Relaxed structures from a DFT study of these cases:
- a Si dangling bond (backed by three O) with As in place of the Si near the interface of SiO2 on the polar faces of 4H-SiC
- a Si dangling bond (backed by three O) near the interface of SiO2 on the polar faces of 4H-SiC

They can include metastable forms and reference structures, such as a clean host or a free molecule. Learned potentials proposed many of the starting structures, and made any amorphous part.

A periodic cell (AsC91H7O63Si119), relaxed in HSE06:
281
Lattice="11.0972 0 0 -0.4268 11.089 0 -0.8096 0.6209 25.9901" pbc="T T T"
C 4.056 4.634 0.513
C 3.165 7.625 0.637
C 7.962 1.048 0.743
C 4.933 1.634 0.658
C 0.967 5.3 0.733
C 6.152 6.863 0.712
C 8.27 9.032 0.711
C 10.849 0.114 0.778
C 1.885 2.381 0.772
C 10.012 3.052 0.803
C 7.03 3.891 0.789
C 9.182 6.068 0.814
C 0.18 8.29 0.815
C 5.303 9.817 0.791
C 2.316 10.561 0.772
Si 3.626 2.897 1.244
Si 2.749 5.852 1.181
Si 5.733 5.129 1.302
Si 4.873 8.086 1.341
Si 7.032 10.327 1.282
Si 1.457 0.662 1.393
Si 6.595 2.176 1.362
Si 0.605 3.579 1.397
Si 8.735 4.32 1.4
Si -0.228 6.585 1.446
Si 7.851 7.322 1.357
Si 1.893 8.819 1.354
Si 9.979 9.5 1.387
Si 4.033 11.044 1.372
Si 9.631 1.365 1.51
C 2.749 5.842 3.131
C 6.593 2.151 3.245
C 3.619 2.898 3.169
C 5.726 5.111 3.201
C 7.874 7.319 3.239
C 4.876 8.072 3.223
C 1.904 8.805 3.24
C 7.033 10.313 3.199
C 4.034 11.036 3.249
C 1.467 0.668 3.27
C 9.601 1.388 3.342
C 0.618 3.608 3.272
C 8.734 4.357 3.271
C -0.223 6.571 3.297
C 9.998 9.521 3.267
Si 5.308 3.387 3.848
Si 2.341 4.125 3.827
Si 4.446 6.341 3.828
Si 6.59 8.572 3.839
Si 6.17 0.429 3.867
Si 3.184 1.179 3.862
Si 0.21 1.895 3.928
Si 8.297 2.633 3.896
Si 10.444 4.843 3.898
Si 7.436 5.595 3.858
Si 1.496 7.071 3.856
Si 9.58 7.804 3.893
Si 3.605 9.307 3.87
Si 0.617 10.025 3.886
Si 8.724 10.75 3.905
C 5.312 3.38 5.747
C 2.343 4.125 5.736
C 7.441 5.595 5.748
C 4.452 6.343 5.73
C 1.493 7.072 5.75
C 6.589 8.565 5.737
C 6.169 0.416 5.757
C 3.183 1.172 5.763
C 0.2 1.896 5.8
C 8.296 2.631 5.774
C 10.442 4.848 5.774
C 9.584 7.806 5.773
C 3.607 9.304 5.762
C 0.621 10.029 5.778
C 8.723 10.753 5.783
Si 1.481 0.668 6.406
Si 9.578 1.395 6.388
Si 6.585 2.137 6.379
Si 3.612 2.892 6.389
Si 0.64 3.628 6.383
Si 8.727 4.361 6.375
Si 5.728 5.111 6.362
Si 2.762 5.843 6.384
Si -0.216 6.578 6.372
Si 7.863 7.327 6.363
Si 4.884 8.066 6.372
Si 1.907 8.797 6.391
Si 10.01 9.531 6.401
Si 7.014 10.277 6.398
Si 4.036 11.026 6.392
C 5.726 5.112 8.243
C -0.211 6.582 8.246
C 7.861 7.333 8.237
C 1.479 0.671 8.293
C 9.577 1.391 8.258
C 6.581 2.126 8.26
C 3.614 2.886 8.286
C 0.646 3.629 8.259
C 8.731 4.358 8.251
C 2.759 5.842 8.28
C 4.886 8.065 8.265
C 1.907 8.797 8.28
C 10.011 9.536 8.283
C 7.014 10.28 8.287
C 4.035 11.021 8.287
Si 10.041 3.106 8.85
Si 6.991 3.858 8.835
Si 9.163 6.116 8.824
Si 7.874 0.919 8.916
Si 4.883 1.652 8.94
Si 1.91 2.402 8.926
Si 4.034 4.609 8.917
Si 1.053 5.347 8.911
Si 6.164 6.832 8.888
Si 3.189 7.566 8.916
Si 0.198 8.301 8.902
Si 8.296 9.046 8.903
Si 5.308 9.784 8.921
Si 2.332 10.523 8.916
Si -0.664 11.267 8.909
C 10.054 3.093 10.709
C 6.983 3.847 10.684
C 9.163 6.121 10.67
C 7.878 0.923 10.824
C 1.909 2.41 10.829
C 4.039 4.609 10.822
C 1.052 5.342 10.818
C 6.166 6.83 10.782
C 3.193 7.568 10.819
C 0.194 8.295 10.79
C 8.296 9.045 10.795
C 5.309 9.784 10.823
C 2.327 10.524 10.802
C -0.668 11.274 10.798
C 4.88 1.65 10.867
Si 8.733 4.354 11.09
Si 1.472 0.675 11.407
Si 5.772 5.092 11.386
Si -0.258 6.561 11.395
Si 7.882 7.299 11.385
Si 1.897 8.799 11.418
Si 10.014 9.542 11.394
Si 7.02 10.28 11.437
Si 9.587 1.426 11.454
Si 6.606 2.164 11.451
Si 3.602 2.901 11.499
Si 0.605 3.622 11.457
Si 2.765 5.843 11.452
Si 4.901 8.06 11.461
Si 4.021 10.998 11.478
C 8.74 4.336 12.812
C 1.476 0.677 13.263
C 5.819 5.08 13.264
C -0.285 6.53 13.294
C 7.901 7.267 13.278
C 1.878 8.795 13.292
C 10.016 9.557 13.262
C 7.02 10.279 13.324
C 9.583 1.451 13.429
C 6.621 2.177 13.382
C 0.566 3.626 13.411
C 2.785 5.858 13.354
C 4.918 8.054 13.4
C 4.018 10.979 13.398
C 3.585 2.92 13.459
Si 10.193 4.791 13.842
Si 7.639 5.435 13.787
Si 9.595 7.812 13.842
Si 8.356 2.88 13.872
Si 4.557 6.297 13.917
Si 1.421 7.069 13.89
Si 0.618 10.045 13.882
Si 8.728 10.773 13.927
Si 6.168 0.427 13.96
Si 3.161 1.146 13.959
Si 0.224 1.872 13.991
Si 5.35 3.416 13.961
Si 2.252 4.195 14.039
Si 6.663 8.524 13.953
Si 3.556 9.214 14.031
C 8.719 4.406 15.129
H 1.261 7.136 15.338
O 4.795 6.163 15.543
O 9.536 7.94 15.472
O 0.67 10.214 15.526
O 6.052 0.429 15.575
O 2.95 1.027 15.588
O 5.511 3.634 15.591
O 6.987 8.556 15.582
O 8.732 10.505 15.557
O 0.425 1.657 15.651
O 2.02 4.477 15.659
O 3.331 8.941 15.65
Si 8.48 8.995 16.12
Si 1.527 0.545 16.215
H 8.699 4.447 16.214
Si 5.212 4.927 16.52
Si 6.212 0.737 17.137
H 10.392 1.775 17.096
Si 2.414 5.142 17.09
O 2.436 6.756 17.081
Si 3.073 8.249 17.108
O 7.452 1.748 17.307
O 3.902 4.603 17.419
O 6.305 5.304 17.643
O 4.884 1.451 17.74
O 8.728 8.934 17.689
O 4.524 8.174 17.805
O 1.219 11.498 17.816
O 6.055 10.394 17.857
O 10.011 1.56 17.956
O 2.082 9.105 18.06
O 1.521 4.596 18.321
Si 8.588 2.151 18.38
O 8.673 3.771 18.499
Si 5.562 9.069 18.644
O 8.907 6.464 18.701
Si 8.372 7.975 18.933
Si 1.474 10.326 18.934
Si 4.58 2.228 19.134
O 6.76 8.069 19.063
O 3.025 2.641 19.276
O 5.576 3.457 19.383
As 5.662 5.218 19.36
Si 8.65 5.057 19.475
Si 1.897 3.722 19.646
O 0.066 10.017 19.651
O 8.162 1.449 19.774
O 4.846 9.56 19.989
O 0.546 3.012 20.179
O 7.206 5.231 20.193
O 2.504 10.674 20.156
O 4.963 1.17 20.283
O 9.051 8.579 20.253
O 9.769 4.834 20.617
Si 4.051 10.777 20.668
Si 10.086 9.681 20.807
O 2.444 4.672 20.872
Si 8.671 1.158 21.271
Si -0.515 3.596 21.269
O 9.235 10.963 21.301
O 9.555 2.447 21.719
O 1.057 6.702 21.763
O -0.244 9.011 22.067
O 7.352 0.94 22.207
Si 1.653 5.249 22.172
O 4.516 10.69 22.218
O 0.409 4.222 22.467
Si 0.195 7.636 22.764
Si 5.625 11.533 23.063
O 9.975 6.789 23.222
O 2.529 5.492 23.511
O 5.225 1.573 23.842
O 1.145 7.923 24.049
O 8.832 4.462 24.129
O 4.118 3.702 24.242
O 9.754 2.034 24.337
O 5.069 5.998 24.323
O 3.93 8.188 24.286
O 6.671 8.25 24.303
O 6.164 10.654 24.294
O 2.628 1.584 24.384
O 2.377 10.119 24.351
O 8.709 10.38 24.359
O -0.002 11.254 24.353
Si 9.592 5.877 24.492
Si 3.674 5.175 24.617
Si 4.081 2.205 24.763
Si 5.312 7.518 24.837
Si 2.436 8.566 24.779
Si 7.311 9.678 24.848
Si 1.497 11.326 24.921
Si 9.63 11.632 24.907
Si 8.796 3.123 25.07
O -0.099 5.668 25.312
O 7.446 2.145 25.358
O 8.555 6.765 25.373
H 0.993 3.01 25.669
H 6.251 4.498 25.685
H -0.648 8.866 25.711
H 4.464 10.45 25.689

A periodic cell (AsC91H7O63Si119, charge -1, net moment 1 μB), relaxed in HSE06:
281
Lattice="11.0972 0 0 -0.4268 11.089 0 -0.8096 0.6209 25.9901" pbc="T T T"
C 4.055 4.634 0.511
C 3.163 7.624 0.636
C 7.961 1.048 0.742
C 4.933 1.633 0.657
C 0.965 5.3 0.73
C 6.15 6.864 0.711
C 8.268 9.032 0.709
C 10.847 0.115 0.774
C 1.884 2.381 0.769
C 10.011 3.051 0.8
C 7.028 3.89 0.787
C 9.181 6.068 0.809
C 0.178 8.291 0.813
C 5.302 9.817 0.789
C 2.315 10.561 0.769
Si 3.625 2.898 1.241
Si 2.747 5.851 1.178
Si 5.731 5.129 1.3
Si 4.871 8.086 1.339
Si 7.03 10.327 1.28
Si 1.456 0.662 1.389
Si 6.593 2.176 1.361
Si 0.603 3.579 1.395
Si 8.734 4.32 1.396
Si -0.23 6.585 1.443
Si 7.849 7.322 1.354
Si 1.891 8.819 1.352
Si 9.977 9.501 1.383
Si 4.031 11.044 1.37
Si 9.63 1.365 1.508
C 2.746 5.842 3.128
C 6.59 2.151 3.243
C 3.617 2.898 3.166
C 5.723 5.111 3.199
C 7.872 7.319 3.235
C 4.873 8.072 3.221
C 1.901 8.805 3.237
C 7.03 10.313 3.196
C 4.031 11.036 3.246
C 1.464 0.668 3.266
C 9.598 1.388 3.339
C 0.616 3.608 3.269
C 8.732 4.357 3.267
C -0.225 6.571 3.294
C 9.995 9.522 3.263
Si 5.305 3.387 3.848
Si 2.338 4.125 3.826
Si 4.444 6.341 3.827
Si 6.588 8.572 3.838
Si 6.167 0.429 3.867
Si 3.181 1.179 3.861
Si 0.207 1.895 3.927
Si 8.295 2.633 3.895
Si 10.441 4.844 3.896
Si 7.433 5.595 3.857
Si 1.493 7.071 3.855
Si 9.577 7.804 3.891
Si 3.602 9.307 3.87
Si 0.614 10.026 3.885
Si 8.722 10.75 3.904
C 5.308 3.38 5.744
C 2.34 4.125 5.733
C 7.438 5.595 5.745
C 4.449 6.343 5.727
C 1.49 7.073 5.746
C 6.586 8.566 5.734
C 6.166 0.416 5.755
C 3.18 1.172 5.759
C 0.197 1.896 5.797
C 8.293 2.631 5.771
C 10.439 4.849 5.771
C 9.58 7.807 5.77
C 3.603 9.304 5.76
C 0.617 10.029 5.775
C 8.72 10.754 5.781
Si 1.477 0.668 6.407
Si 9.574 1.395 6.39
Si 6.581 2.137 6.381
Si 3.609 2.892 6.39
Si 0.636 3.628 6.384
Si 8.723 4.361 6.376
Si 5.725 5.111 6.362
Si 2.758 5.843 6.385
Si -0.22 6.578 6.373
Si 7.86 7.327 6.364
Si 4.88 8.067 6.372
Si 1.903 8.798 6.391
Si 10.006 9.531 6.402
Si 7.011 10.277 6.399
Si 4.032 11.026 6.393
C 8.727 4.357 8.248
C 5.722 5.113 8.239
C -0.217 6.583 8.243
C 7.857 7.334 8.234
C 1.475 0.671 8.29
C 9.572 1.392 8.257
C 6.577 2.127 8.257
C 3.609 2.886 8.282
C 0.64 3.628 8.255
C 2.754 5.842 8.276
C 4.882 8.065 8.261
C 1.902 8.798 8.275
C 10.007 9.536 8.281
C 7.01 10.281 8.285
C 4.03 11.022 8.283
Si 6.987 3.858 8.839
Si 9.158 6.115 8.827
Si 7.87 0.92 8.921
Si 4.879 1.653 8.943
Si 1.905 2.403 8.928
Si 10.037 3.106 8.856
Si 4.03 4.609 8.919
Si 1.047 5.346 8.912
Si 6.159 6.832 8.89
Si 3.184 7.567 8.916
Si 0.193 8.301 8.904
Si 8.292 9.046 8.907
Si 5.304 9.785 8.923
Si 2.327 10.524 8.918
Si -0.669 11.267 8.912
C 10.051 3.093 10.712
C 6.978 3.848 10.683
C 9.156 6.121 10.669
C 7.873 0.925 10.824
C 1.902 2.411 10.825
C 4.034 4.609 10.815
C 1.044 5.342 10.811
C 6.16 6.831 10.778
C 3.186 7.569 10.812
C 0.188 8.295 10.788
C 8.29 9.044 10.794
C 5.304 9.786 10.818
C 2.322 10.525 10.8
C -0.674 11.274 10.797
C 4.877 1.651 10.861
Si 8.727 4.354 11.099
Si 1.466 0.677 11.409
Si 5.768 5.094 11.396
Si 2.757 5.842 11.447
Si -0.265 6.559 11.4
Si 7.875 7.296 11.393
Si 1.892 8.799 11.42
Si 10.008 9.542 11.399
Si 7.015 10.281 11.441
Si 9.581 1.426 11.463
Si 6.6 2.167 11.462
Si 3.598 2.902 11.501
Si 0.603 3.624 11.47
Si 4.894 8.062 11.463
Si 4.018 11 11.48
C 8.733 4.338 12.817
C 1.469 0.678 13.261
C 5.811 5.083 13.263
C 2.772 5.856 13.329
C -0.294 6.53 13.292
C 7.892 7.264 13.279
C 1.871 8.794 13.29
C 10.011 9.555 13.263
C 7.013 10.279 13.321
C 9.578 1.449 13.432
C 6.612 2.181 13.386
C 3.579 2.917 13.435
C 0.571 3.632 13.424
C 4.908 8.057 13.385
C 4.013 10.981 13.393
Si 7.628 5.428 13.815
Si 9.585 7.809 13.845
Si 8.348 2.883 13.882
Si 10.186 4.788 13.852
Si 4.537 6.296 13.92
Si 1.418 7.062 13.887
Si 0.612 10.046 13.884
Si 8.721 10.768 13.937
Si 6.163 0.431 13.964
Si 3.158 1.152 13.953
Si 0.221 1.877 13.995
Si 5.332 3.425 13.986
Si 6.649 8.521 13.951
Si 3.552 9.215 14.03
Si 2.274 4.197 14.053
C 8.72 4.4 15.135
H 1.269 7.116 15.336
O 4.687 6.169 15.519
O 9.525 7.936 15.471
O 0.665 10.221 15.525
O 6.048 0.417 15.577
O 2.949 1.03 15.58
O 0.425 1.662 15.65
O 5.422 3.641 15.585
O 6.966 8.567 15.572
O 3.322 8.961 15.645
O 8.725 10.489 15.562
O 2.132 4.466 15.674
Si 8.457 8.975 16.127
Si 1.527 0.552 16.214
H 8.649 4.468 16.216
Si 5.372 5.018 16.538
Si 6.23 0.736 17.138
H 10.411 1.827 17.135
Si 2.563 5.159 17.097
O 2.428 6.777 17.083
Si 3.088 8.254 17.106
O 6.667 5.447 17.237
O 7.493 1.719 17.283
O 4.054 4.72 17.489
O 8.696 8.902 17.693
O 1.646 0.425 17.814
O 4.926 1.476 17.752
O 4.541 8.191 17.785
O 6.055 10.398 17.871
O 10.029 1.591 17.987
O 2.111 9.133 18.065
O 1.618 4.587 18.294
Si 8.582 2.151 18.391
O 8.63 3.752 18.564
Si 5.555 9.071 18.656
O 8.865 6.457 18.776
Si 1.487 10.346 18.933
Si 8.338 7.962 18.958
Si 4.652 2.264 19.146
O 6.748 8.119 19.152
O 3.093 2.65 19.302
O 5.652 3.478 19.398
Si 8.611 5.045 19.527
Si 1.952 3.727 19.626
O 0.079 10.027 19.651
O 8.158 1.397 19.767
O 4.795 9.56 19.983
As 5.582 5.112 20.122
O 0.611 2.995 20.164
O 2.494 10.723 20.168
O 5.004 1.175 20.29
O 9.061 8.593 20.251
O 7.313 5.164 20.479
O 9.856 4.837 20.562
Si 4.05 10.8 20.661
Si -1.001 9.685 20.799
O 2.463 4.688 20.866
Si -0.474 3.591 21.223
Si 8.688 1.157 21.26
O 9.257 10.966 21.324
O 9.58 2.45 21.678
O 1.067 6.703 21.767
O -0.231 9.014 22.066
O 7.376 0.951 22.222
Si 1.661 5.245 22.16
O 4.522 10.701 22.217
O 0.43 4.207 22.453
Si 0.198 7.636 22.755
Si 5.636 11.541 23.052
O 9.978 6.791 23.22
O 2.527 5.493 23.513
O 5.236 1.576 23.847
O 8.827 4.464 24.131
O 1.139 7.922 24.053
O 4.12 3.701 24.248
O 9.751 2.033 24.33
O 5.071 5.997 24.328
O 3.928 8.186 24.287
O 6.67 8.249 24.305
O 6.166 10.657 24.29
O 2.634 1.581 24.383
O 2.377 10.117 24.352
O 8.712 10.375 24.361
O -0.001 11.257 24.353
Si 9.592 5.878 24.484
Si 3.673 5.175 24.61
Si 4.087 2.203 24.759
Si 5.311 7.518 24.835
Si 2.431 8.562 24.775
Si 7.309 9.68 24.843
Si 1.499 11.325 24.917
Si 9.629 11.632 24.9
Si 8.795 3.123 25.064
O -0.101 5.664 25.311
O 7.446 2.145 25.358
O 8.558 6.768 25.369
H 0.992 3.011 25.666
H 6.247 4.498 25.683
H -0.65 8.866 25.709
H 4.464 10.45 25.686

A periodic cell (AsC91H7O63Si119, charge -2), relaxed in HSE06:
281
Lattice="11.0972 0 0 -0.4268 11.089 0 -0.8096 0.6209 25.9901" pbc="T T T"
C 4.054 4.639 0.51
C 3.162 7.629 0.635
C 7.96 1.054 0.743
C 4.931 1.636 0.658
C 0.965 5.302 0.731
C 6.151 6.867 0.711
C 8.267 9.037 0.707
C 10.847 0.118 0.771
C 1.885 2.386 0.767
C 10.009 3.055 0.796
C 7.025 3.894 0.788
C 9.18 6.071 0.806
C 0.177 8.294 0.813
C 5.301 9.82 0.788
C 2.313 10.566 0.77
Si 3.626 2.902 1.239
Si 2.75 5.854 1.18
Si 5.726 5.133 1.302
Si 4.87 8.088 1.34
Si 7.03 10.331 1.282
Si 1.453 0.668 1.39
Si 6.589 2.18 1.362
Si 0.602 3.579 1.395
Si 8.732 4.322 1.392
Si -0.232 6.588 1.442
Si 7.849 7.327 1.352
Si 1.89 8.823 1.351
Si 9.975 9.506 1.382
Si 4.03 11.048 1.37
Si 9.633 1.369 1.508
C 2.744 5.843 3.129
C 6.587 2.152 3.243
C 3.613 2.899 3.167
C 5.721 5.113 3.2
C 7.869 7.319 3.235
C 4.87 8.075 3.221
C 1.899 8.805 3.236
C 7.028 10.312 3.197
C 4.029 11.038 3.246
C 1.462 0.668 3.267
C 9.594 1.39 3.34
C 0.612 3.609 3.268
C 8.729 4.357 3.264
C -0.229 6.574 3.292
C 9.992 9.524 3.263
Si 5.302 3.387 3.844
Si 2.332 4.126 3.825
Si 4.44 6.342 3.821
Si 6.583 8.573 3.835
Si 6.166 0.427 3.865
Si 3.177 1.178 3.86
Si 0.203 1.895 3.919
Si 8.29 2.632 3.894
Si 10.439 4.844 3.893
Si 7.43 5.593 3.856
Si 1.49 7.069 3.853
Si 9.574 7.805 3.888
Si 3.6 9.308 3.868
Si 0.613 10.026 3.883
Si 8.717 10.753 3.901
C 5.303 3.375 5.743
C 2.335 4.119 5.733
C 7.434 5.591 5.744
C 4.444 6.338 5.725
C 1.484 7.069 5.745
C 6.581 8.56 5.733
C 6.161 0.412 5.754
C 3.175 1.167 5.76
C 0.192 1.891 5.793
C 8.288 2.628 5.771
C 10.433 4.845 5.769
C 9.575 7.803 5.768
C 3.598 9.299 5.759
C 0.611 10.024 5.774
C 8.715 10.75 5.78
Si 1.473 0.663 6.404
Si 9.57 1.392 6.387
Si 6.577 2.134 6.378
Si 3.603 2.887 6.387
Si 0.631 3.624 6.379
Si 8.718 4.357 6.375
Si 5.721 5.106 6.359
Si 2.753 5.839 6.381
Si -0.226 6.575 6.369
Si 7.855 7.324 6.362
Si 4.875 8.062 6.369
Si 1.897 8.794 6.389
Si 10.001 9.527 6.4
Si 7.006 10.274 6.396
Si 4.027 11.021 6.391
C 8.722 4.355 8.249
C 5.717 5.111 8.237
C -0.223 6.581 8.241
C 7.852 7.331 8.234
C 1.468 0.668 8.289
C 9.567 1.39 8.257
C 6.572 2.125 8.257
C 3.604 2.884 8.282
C 0.634 3.625 8.252
C 2.749 5.839 8.274
C 4.877 8.063 8.259
C 1.896 8.796 8.274
C 10.001 9.534 8.281
C 7.006 10.279 8.284
C 4.025 11.021 8.282
Si 6.982 3.857 8.838
Si 9.152 6.113 8.826
Si 7.864 0.918 8.919
Si 4.874 1.651 8.941
Si 1.899 2.4 8.924
Si 10.031 3.104 8.856
Si 4.026 4.607 8.916
Si 1.039 5.343 8.905
Si 6.154 6.83 8.889
Si 3.178 7.565 8.911
Si 0.187 8.299 8.901
Si 8.286 9.043 8.906
Si 5.299 9.784 8.919
Si 2.322 10.522 8.915
Si -0.675 11.265 8.911
C 10.044 3.092 10.715
C 6.972 3.847 10.682
C 9.149 6.119 10.668
C 7.868 0.924 10.823
C 1.896 2.409 10.821
C 4.03 4.608 10.811
C 1.033 5.339 10.802
C 6.153 6.83 10.777
C 3.179 7.569 10.806
C 0.181 8.293 10.786
C 8.284 9.041 10.796
C 5.299 9.787 10.813
C 2.316 10.524 10.798
C -0.68 11.272 10.796
C 4.871 1.65 10.859
Si 8.719 4.354 11.104
Si 1.46 0.676 11.407
Si 5.763 5.093 11.399
Si 2.745 5.839 11.433
Si -0.272 6.557 11.397
Si 7.867 7.291 11.397
Si 1.885 8.797 11.417
Si 10.001 9.54 11.399
Si 7.01 10.28 11.44
Si 9.576 1.423 11.464
Si 6.594 2.167 11.462
Si 3.591 2.901 11.496
Si 0.598 3.623 11.469
Si 4.887 8.063 11.455
Si 4.013 11 11.477
C 8.719 4.34 12.822
C 1.463 0.676 13.259
C 5.803 5.085 13.267
C 2.753 5.853 13.304
C -0.302 6.527 13.289
C 7.883 7.258 13.284
C 1.863 8.793 13.288
C 10.004 9.551 13.264
C 7.008 10.277 13.318
C 9.573 1.443 13.433
C 6.606 2.18 13.386
C 3.57 2.914 13.426
C 0.569 3.631 13.424
C 4.898 8.061 13.373
C 4.008 10.982 13.391
Si 10.181 4.781 13.85
Si 9.576 7.804 13.845
Si 3.152 1.152 13.949
Si 8.347 2.88 13.883
Si 7.62 5.423 13.854
Si 4.509 6.3 13.889
Si 1.41 7.058 13.878
Si 6.64 8.517 13.948
Si 0.605 10.044 13.883
Si 8.715 10.76 13.943
Si 6.159 0.429 13.962
Si 0.215 1.877 13.993
Si 5.319 3.424 13.981
Si 3.544 9.217 14.027
Si 2.275 4.199 14.057
C 8.739 4.38 15.138
H 1.277 7.1 15.329
O 4.57 6.177 15.485
O 9.516 7.925 15.469
O 0.658 10.225 15.525
O 6.056 0.408 15.574
O 2.943 1.031 15.576
O 0.419 1.666 15.647
O 5.372 3.644 15.578
O 6.949 8.571 15.566
O 3.312 8.972 15.641
O 8.719 10.471 15.567
O 2.166 4.471 15.681
Si 8.441 8.954 16.131
Si 1.521 0.557 16.211
H 8.673 4.45 16.218
Si 5.378 5.071 16.468
O 6.757 5.585 16.89
Si 6.247 0.73 17.134
Si 2.612 5.183 17.101
O 2.407 6.798 17.095
Si 3.087 8.265 17.107
H 10.427 1.884 17.162
O 7.524 1.698 17.271
O 4.118 4.8 17.498
O 4.956 1.49 17.739
O 8.678 8.858 17.696
O 1.636 0.44 17.811
O 4.546 8.195 17.767
O 6.059 10.394 17.874
O 10.046 1.647 18.014
O 2.129 9.162 18.071
O 1.673 4.585 18.292
Si 8.576 2.165 18.401
O 8.571 3.763 18.582
Si 5.542 9.072 18.663
O 8.786 6.424 18.835
Si 1.494 10.371 18.937
Si 8.309 7.943 18.978
Si 4.716 2.293 19.134
O 6.73 8.136 19.185
O 3.15 2.659 19.297
O 5.696 3.523 19.342
Si 2.012 3.731 19.626
Si 8.607 5.012 19.608
O 0.088 10.034 19.652
O 8.163 1.387 19.767
O 4.759 9.571 19.97
O 0.688 2.966 20.169
O 9.071 8.589 20.244
O 2.493 10.774 20.168
O 5.05 1.187 20.271
O 9.956 4.815 20.509
As 5.625 4.814 20.651
O 7.412 5.054 20.666
Si 4.055 10.831 20.652
Si -0.996 9.681 20.795
O 2.495 4.697 20.871
Si -0.413 3.568 21.206
Si 8.702 1.159 21.259
O 9.259 10.958 21.324
O 9.621 2.441 21.655
O 1.073 6.698 21.766
O -0.224 9.009 22.059
O 7.395 0.966 22.23
Si 1.683 5.245 22.158
O 4.531 10.727 22.206
O 0.466 4.19 22.452
Si 0.204 7.631 22.752
Si 5.645 11.56 23.05
O 9.982 6.789 23.216
O 2.537 5.508 23.515
O 5.24 1.577 23.862
O 1.142 7.923 24.05
O 8.834 4.466 24.127
O 9.745 2.033 24.324
O 4.113 3.704 24.253
O 5.075 6.002 24.33
O 3.93 8.193 24.289
O 6.67 8.253 24.304
O 2.375 10.12 24.349
O 6.17 10.659 24.28
O 2.633 1.583 24.381
O 8.714 10.376 24.358
O -0.001 11.261 24.352
Si 9.595 5.879 24.483
Si 3.678 5.179 24.613
Si 4.085 2.206 24.763
Si 5.312 7.522 24.837
Si 2.432 8.566 24.777
Si 7.309 9.684 24.841
Si 1.499 11.328 24.919
Si 9.628 11.635 24.9
Si 8.793 3.126 25.062
O -0.099 5.668 25.31
O 7.445 2.149 25.358
O 8.56 6.772 25.366
H 0.994 3.016 25.663
H 6.244 4.5 25.684
H -0.651 8.869 25.709
H 4.464 10.455 25.686
